Relaxed structures from a DFT study of an adlayer of NO on Si-terminated PtSi(011) (axes b < a < c)

They can include metastable forms and reference structures, such as a clean host or a free molecule. Learned potentials proposed many of the starting structures, and made any amorphous part.

A slab (N9O9Pt48Si48), relaxed in rev-vdW-DF2 with the first 48 atoms held:
114
Lattice="13.2958 0 0 -5.9615 11.8844 0 0 0 22.5" pbc="T T F"
Si 6.135 1.099 6
Si 12.101 1.52 6
Si 1.321 4.07 6
Si 7.286 4.491 6
Si -3.494 7.041 6
Si 2.472 7.462 6
Si 4.988 10.012 6
Si -2.342 10.433 6
Pt 3.877 0.831 6.859
Pt 8.06 2.352 6.859
Pt -0.938 3.802 6.859
Pt 3.245 5.323 6.859
Pt 7.544 6.773 6.859
Pt -1.569 8.294 6.859
Pt 2.729 9.744 6.859
Pt 6.912 11.265 6.859
Pt 10.164 0.376 7.21
Pt 1.167 1.826 7.21
Pt 5.35 3.347 7.21
Pt 9.648 4.797 7.21
Pt 0.535 6.318 7.21
Pt 4.834 7.768 7.21
Pt -4.279 9.289 7.21
Pt 0.019 10.739 7.21
Si 7.906 0.108 8.069
Si 10.422 2.658 8.069
Si 3.091 3.079 8.069
Si 5.607 5.629 8.069
Si -1.723 6.051 8.069
Si 0.793 8.601 8.069
Si 6.758 9.022 8.069
Si -4.021 11.572 8.069
Si 4.608 0.151 9.099
Si 7.124 2.701 9.099
Si -0.206 3.122 9.099
Si 2.31 5.672 9.099
Si 8.275 6.093 9.099
Si -2.505 8.643 9.099
Si 3.461 9.065 9.099
Si 5.977 11.615 9.099
Pt 0.567 0.984 9.958
Pt 4.866 2.433 9.958
Pt 9.049 3.955 9.958
Pt 0.051 5.405 9.958
Pt 4.234 6.926 9.958
Pt 8.533 8.376 9.958
Pt -0.58 9.897 9.958
Pt 3.719 11.347 9.958
Pt 6.915 0.485 10.331
Pt 11.171 1.97 10.273
Pt 2.151 3.431 10.306
Pt 6.345 4.906 10.258
Pt -2.689 6.422 10.331
Pt 5.83 9.366 10.277
Pt -3.28 10.872 10.347
Pt 1.554 7.917 10.359
Si 2.906 1.296 11.133
Si 8.9 1.68 11.077
Si -1.949 4.29 11.112
Si 6.601 7.197 11.093
Si -0.7 7.629 11.12
Si 1.679 10.268 11.141
Si 4.137 4.633 11.194
Si 7.79 10.555 11.195
Si -0.472 1.193 12.195
Si 8.107 4.215 12.209
Si 0.662 4.599 12.217
Si 4.362 10.479 12.174
Si 5.555 1.632 12.342
Si 3.255 7.078 12.274
Si 9.189 7.663 12.309
Si -1.607 10.216 12.35
Pt 10.522 0.929 12.851
Pt 1.428 2.43 12.933
Pt 5.871 3.957 12.942
Pt 5.275 8.32 12.876
Pt 0.921 6.841 12.996
Pt 10.002 5.492 13.051
Pt 2.482 9.296 13.113
Pt -3.947 9.905 13.15
Pt 0.424 11.346 13.071
Pt 3.568 0.549 13.241
Pt 7.995 2.024 13.212
Pt -1.252 3.444 13.175
Pt 7.359 6.401 13.161
Pt -1.728 7.975 13.179
Pt 6.638 10.916 13.219
Pt 3.015 4.84 13.281
N 9.149 0.65 14.489
Si 10.017 2.94 14.489
Si -1.325 5.603 14.498
N 5.737 6.928 14.465
Si 0.302 8.73 14.478
Si -4.603 11.861 14.499
Si 3.29 2.71 14.623
Si 4.765 5.425 14.7
N 1.021 1.688 14.911
Si 2.94 10.787 14.914
N 9.718 4.643 15.042
N 0.296 6.255 14.961
N 0.311 10.45 15.02
Si 6.686 9.21 15.073
N 5.617 3.934 15.184
N 8.452 9.498 15.201
O 9.585 1.601 15.529
N 5.665 10.578 15.491
O 4.694 2.929 15.561
O 6.277 7.652 15.612
O 2.152 2.139 15.731
O -2.337 5.07 15.749
O 0.175 7.536 15.686
O 4.302 10.227 15.729
O 1.525 10.673 15.828
O -4.754 10.845 15.833

A slab (N10O10Pt48Si48), relaxed in rev-vdW-DF2 with the first 48 atoms held:
116
Lattice="13.2958 0 0 -5.9615 11.8844 0 0 0 22.5" pbc="T T F"
Si 6.135 1.099 6
Si 12.101 1.52 6
Si 1.321 4.07 6
Si 7.286 4.491 6
Si -3.494 7.041 6
Si 2.472 7.462 6
Si 4.988 10.012 6
Si -2.342 10.433 6
Pt 3.877 0.831 6.859
Pt 8.06 2.352 6.859
Pt -0.938 3.802 6.859
Pt 3.245 5.323 6.859
Pt 7.544 6.773 6.859
Pt -1.569 8.294 6.859
Pt 2.729 9.744 6.859
Pt 6.912 11.265 6.859
Pt 10.164 0.376 7.21
Pt 1.167 1.826 7.21
Pt 5.35 3.347 7.21
Pt 9.648 4.797 7.21
Pt 0.535 6.318 7.21
Pt 4.834 7.768 7.21
Pt -4.279 9.289 7.21
Pt 0.019 10.739 7.21
Si 7.906 0.108 8.069
Si 10.422 2.658 8.069
Si 3.091 3.079 8.069
Si 5.607 5.629 8.069
Si -1.723 6.051 8.069
Si 0.793 8.601 8.069
Si 6.758 9.022 8.069
Si -4.021 11.572 8.069
Si 4.608 0.151 9.099
Si 7.124 2.701 9.099
Si -0.206 3.122 9.099
Si 2.31 5.672 9.099
Si 8.275 6.093 9.099
Si -2.505 8.643 9.099
Si 3.461 9.065 9.099
Si 5.977 11.615 9.099
Pt 0.567 0.984 9.958
Pt 4.866 2.433 9.958
Pt 9.049 3.955 9.958
Pt 0.051 5.405 9.958
Pt 4.234 6.926 9.958
Pt 8.533 8.376 9.958
Pt -0.58 9.897 9.958
Pt 3.719 11.347 9.958
Pt 11.167 1.98 10.242
Pt 2.148 3.432 10.237
Pt 5.798 9.386 10.242
Pt 6.949 0.459 10.344
Pt 6.362 4.925 10.295
Pt -2.682 6.391 10.281
Pt 1.528 7.857 10.252
Pt -3.313 10.872 10.336
Si -1.936 4.236 11.118
Si 4.121 4.608 11.108
Si 6.558 7.245 11.057
Si -0.712 7.607 11.078
Si 1.734 10.214 11.086
Si 2.843 1.276 11.187
Si 8.956 1.659 11.158
Si 7.73 10.684 11.154
Si 8.079 4.13 12.224
Si 0.651 4.559 12.228
Si 3.15 7.123 12.224
Si 9.18 7.607 12.216
Si 5.527 1.631 12.258
Si -1.595 10.193 12.254
Si 4.183 10.521 12.536
Pt 5.119 8.294 12.828
Pt 1.615 2.505 12.932
Pt 5.776 3.917 12.947
Pt 10.001 5.431 12.921
Pt 10.69 1.066 13.003
Pt 0.857 6.792 12.953
Pt 7.28 6.392 13.111
Pt -1.78 7.926 13.117
Pt 2.228 9.221 13.081
Pt -3.881 9.914 13.081
Pt 0.406 11.403 13.122
Pt -1.212 3.435 13.239
Pt 3.062 4.939 13.152
Pt 6.613 10.694 13.169
Pt 3.652 0.584 13.315
Pt 8.009 2.002 13.287
Si -0.232 1.184 13.481
N 4.43 11.204 14.174
Si -1.337 5.584 14.44
Si 5.047 5.835 14.391
Si 7.143 8.462 14.385
Si 3.482 2.721 14.55
Si 9.908 2.915 14.529
Si 0.132 8.646 14.459
N 5.151 3.374 14.882
N 9.682 4.685 14.873
N 4.829 7.568 14.862
N 8.766 9.01 14.903
N -0.002 10.364 14.917
N 0.262 6.212 14.955
Si -4.148 11.43 15.031
Si 1.992 11.766 15.032
N 0.267 0.582 15.149
O 3.506 11.052 15.227
N 8.071 1.595 15.422
N 3.217 0.493 15.513
O 5.009 4.651 15.614
O 6.016 8.061 15.582
O -2.436 5.133 15.652
O 0.112 7.487 15.688
O 2.941 1.856 15.92
O 9.388 2.015 15.877
O -4.455 10.046 15.934
O 0.908 10.865 15.942
O -0.235 0.804 16.264

A slab (N10O10Pt48Si48), relaxed in rev-vdW-DF2 with the first 48 atoms held:
116
Lattice="13.2958 0 0 -5.9615 11.8844 0 0 0 22.5" pbc="T T F"
Si 6.135 1.099 6
Si 12.101 1.52 6
Si 1.321 4.07 6
Si 7.286 4.491 6
Si -3.494 7.041 6
Si 2.472 7.462 6
Si 4.988 10.012 6
Si -2.342 10.433 6
Pt 3.877 0.831 6.859
Pt 8.06 2.352 6.859
Pt -0.938 3.802 6.859
Pt 3.245 5.323 6.859
Pt 7.544 6.773 6.859
Pt -1.569 8.294 6.859
Pt 2.729 9.744 6.859
Pt 6.912 11.265 6.859
Pt 10.164 0.376 7.21
Pt 1.167 1.826 7.21
Pt 5.35 3.347 7.21
Pt 9.648 4.797 7.21
Pt 0.535 6.318 7.21
Pt 4.834 7.768 7.21
Pt -4.279 9.289 7.21
Pt 0.019 10.739 7.21
Si 7.906 0.108 8.069
Si 10.422 2.658 8.069
Si 3.091 3.079 8.069
Si 5.607 5.629 8.069
Si -1.723 6.051 8.069
Si 0.793 8.601 8.069
Si 6.758 9.022 8.069
Si -4.021 11.572 8.069
Si 4.608 0.151 9.099
Si 7.124 2.701 9.099
Si -0.206 3.122 9.099
Si 2.31 5.672 9.099
Si 8.275 6.093 9.099
Si -2.505 8.643 9.099
Si 3.461 9.065 9.099
Si 5.977 11.615 9.099
Pt 0.567 0.984 9.958
Pt 4.866 2.433 9.958
Pt 9.049 3.955 9.958
Pt 0.051 5.405 9.958
Pt 4.234 6.926 9.958
Pt 8.533 8.376 9.958
Pt -0.58 9.897 9.958
Pt 3.719 11.347 9.958
Pt 11.16 1.957 10.242
Pt 2.138 3.433 10.246
Pt 6.361 4.934 10.299
Pt -2.678 6.391 10.284
Pt 1.543 7.88 10.275
Pt 5.792 9.399 10.255
Pt -3.326 10.867 10.317
Pt 6.968 0.448 10.358
Si -1.959 4.223 11.09
Si 4.11 4.616 11.091
Si 6.517 7.276 11.07
Si -0.696 7.609 11.075
Si 1.855 10.225 11.129
Si 7.7 10.705 11.132
Si 2.822 1.277 11.179
Si 9.089 1.48 11.327
Si 5.492 1.593 12.226
Si 8.052 4.095 12.198
Si 0.663 4.571 12.223
Si 3.208 7.151 12.243
Si 9.163 7.553 12.198
Si -1.614 10.143 12.223
Pt 1.578 2.486 12.945
Pt 5.718 3.892 12.917
Pt 9.98 5.375 12.915
Pt 0.9 6.822 12.964
Pt 5.138 8.335 13.007
Pt -3.916 9.859 13.02
Pt 3.055 4.951 13.137
Pt 7.239 6.353 13.078
Pt -1.792 7.871 13.106
Pt 2.329 9.256 13.149
Pt 0.38 11.342 13.076
Pt -1.193 3.444 13.177
Pt 6.669 10.717 13.185
Pt 3.623 0.541 13.285
Pt 7.884 1.973 13.268
Pt 10.62 1.112 13.45
Si 4.271 10.549 13.453
Si -0.28 1.168 13.611
Si -1.325 5.591 14.385
Si 5.04 5.782 14.414
Si 7.124 8.369 14.45
Si 3.418 2.645 14.549
Si 0.112 8.599 14.469
Si 9.631 2.904 14.679
N 5.078 3.322 14.836
N 8.768 8.934 14.843
N -0.155 10.304 14.841
N 9.702 4.686 14.878
N 0.281 6.176 14.944
N 4.86 7.474 15.01
Si -4.155 11.348 15.005
N 4.224 11.372 14.994
Si 7.548 0.034 15.199
N 0.307 0.536 15.237
N 7.592 1.776 15.421
N 3.222 0.402 15.468
O 4.986 4.568 15.609
O -2.368 5.055 15.613
O 0.096 7.447 15.698
O 6.113 7.861 15.703
O 3.023 11.262 15.711
O 2.964 1.75 15.929
O -4.405 9.946 15.893
O 8.825 2.255 16.026
O 0.419 10.989 15.976
O -0.136 0.723 16.382

A slab (N10O10Pt48Si48), relaxed in rev-vdW-DF2 with the first 48 atoms held:
116
Lattice="13.2958 0 0 -5.9615 11.8844 0 0 0 22.5" pbc="T T F"
Si 6.135 1.099 6
Si 12.101 1.52 6
Si 1.321 4.07 6
Si 7.286 4.491 6
Si -3.494 7.041 6
Si 2.472 7.462 6
Si 4.988 10.012 6
Si -2.342 10.433 6
Pt 3.877 0.831 6.859
Pt 8.06 2.352 6.859
Pt -0.938 3.802 6.859
Pt 3.245 5.323 6.859
Pt 7.544 6.773 6.859
Pt -1.569 8.294 6.859
Pt 2.729 9.744 6.859
Pt 6.912 11.265 6.859
Pt 10.164 0.376 7.21
Pt 1.167 1.826 7.21
Pt 5.35 3.347 7.21
Pt 9.648 4.797 7.21
Pt 0.535 6.318 7.21
Pt 4.834 7.768 7.21
Pt -4.279 9.289 7.21
Pt 0.019 10.739 7.21
Si 7.906 0.108 8.069
Si 10.422 2.658 8.069
Si 3.091 3.079 8.069
Si 5.607 5.629 8.069
Si -1.723 6.051 8.069
Si 0.793 8.601 8.069
Si 6.758 9.022 8.069
Si -4.021 11.572 8.069
Si 4.608 0.151 9.099
Si 7.124 2.701 9.099
Si -0.206 3.122 9.099
Si 2.31 5.672 9.099
Si 8.275 6.093 9.099
Si -2.505 8.643 9.099
Si 3.461 9.065 9.099
Si 5.977 11.615 9.099
Pt 0.567 0.984 9.958
Pt 4.866 2.433 9.958
Pt 9.049 3.955 9.958
Pt 0.051 5.405 9.958
Pt 4.234 6.926 9.958
Pt 8.533 8.376 9.958
Pt -0.58 9.897 9.958
Pt 3.719 11.347 9.958
Pt 11.171 1.958 10.214
Pt 6.954 0.5 10.31
Pt 2.159 3.438 10.263
Pt 6.369 4.932 10.308
Pt -2.678 6.381 10.294
Pt 1.513 7.872 10.264
Pt 5.82 9.4 10.334
Pt -3.312 10.878 10.35
Si -1.933 4.219 11.118
Si 4.139 4.617 11.109
Si 6.579 7.24 11.104
Si 1.675 10.221 11.053
Si 2.81 1.29 11.215
Si 9.002 1.634 11.212
Si -0.736 7.628 11.154
Si 7.72 10.739 11.218
Si 5.496 1.631 12.245
Si 8.093 4.075 12.235
Si 0.817 4.657 12.197
Si 3.19 7.183 12.234
Si 9.215 7.572 12.211
Si 4.148 10.312 12.166
Si -1.624 10.208 12.267
Pt 10.008 5.375 12.929
Pt 5.201 8.295 12.914
Pt 0.364 11.395 12.938
Pt 1.649 2.554 13.014
Pt 5.813 3.891 12.982
Pt 0.887 6.891 12.954
Pt 7.331 6.357 13.149
Pt 2.217 9.281 13.065
Pt -3.953 9.903 13.055
Pt 10.771 1.529 13.158
Pt -1.019 3.684 13.214
Pt 3.135 4.973 13.165
Pt -1.828 7.982 13.241
Pt 3.626 0.581 13.332
Pt 7.924 1.88 13.319
Pt 6.677 10.746 13.314
N 4.603 11.36 13.545
Si -0.217 1.282 13.601
Si 5.107 5.807 14.429
Si -1.315 5.761 14.452
Si 7.164 8.389 14.484
Si 3.514 2.701 14.598
Si 0.004 8.575 14.646
N 0.773 10.162 14.635
O 3.846 11.118 14.731
Si 9.625 2.873 14.767
N 5.184 3.345 14.917
N 9.78 4.65 14.895
N 4.873 7.528 14.914
N -4.517 9.003 14.904
Si 8.376 0.17 14.998
N 0.341 6.217 14.978
Si -4.155 11.432 15.044
N 0.265 0.587 15.248
N 3.238 0.447 15.529
O -2.323 5.049 15.634
O 5.043 4.624 15.652
O 6.056 7.982 15.687
O 1.411 10.832 15.688
O 0.336 7.431 15.827
O -4.377 10.02 15.932
O 3.01 1.809 15.966
O -0.249 0.719 16.371
N 9.445 2.174 16.36
O 8.825 0.982 16.464
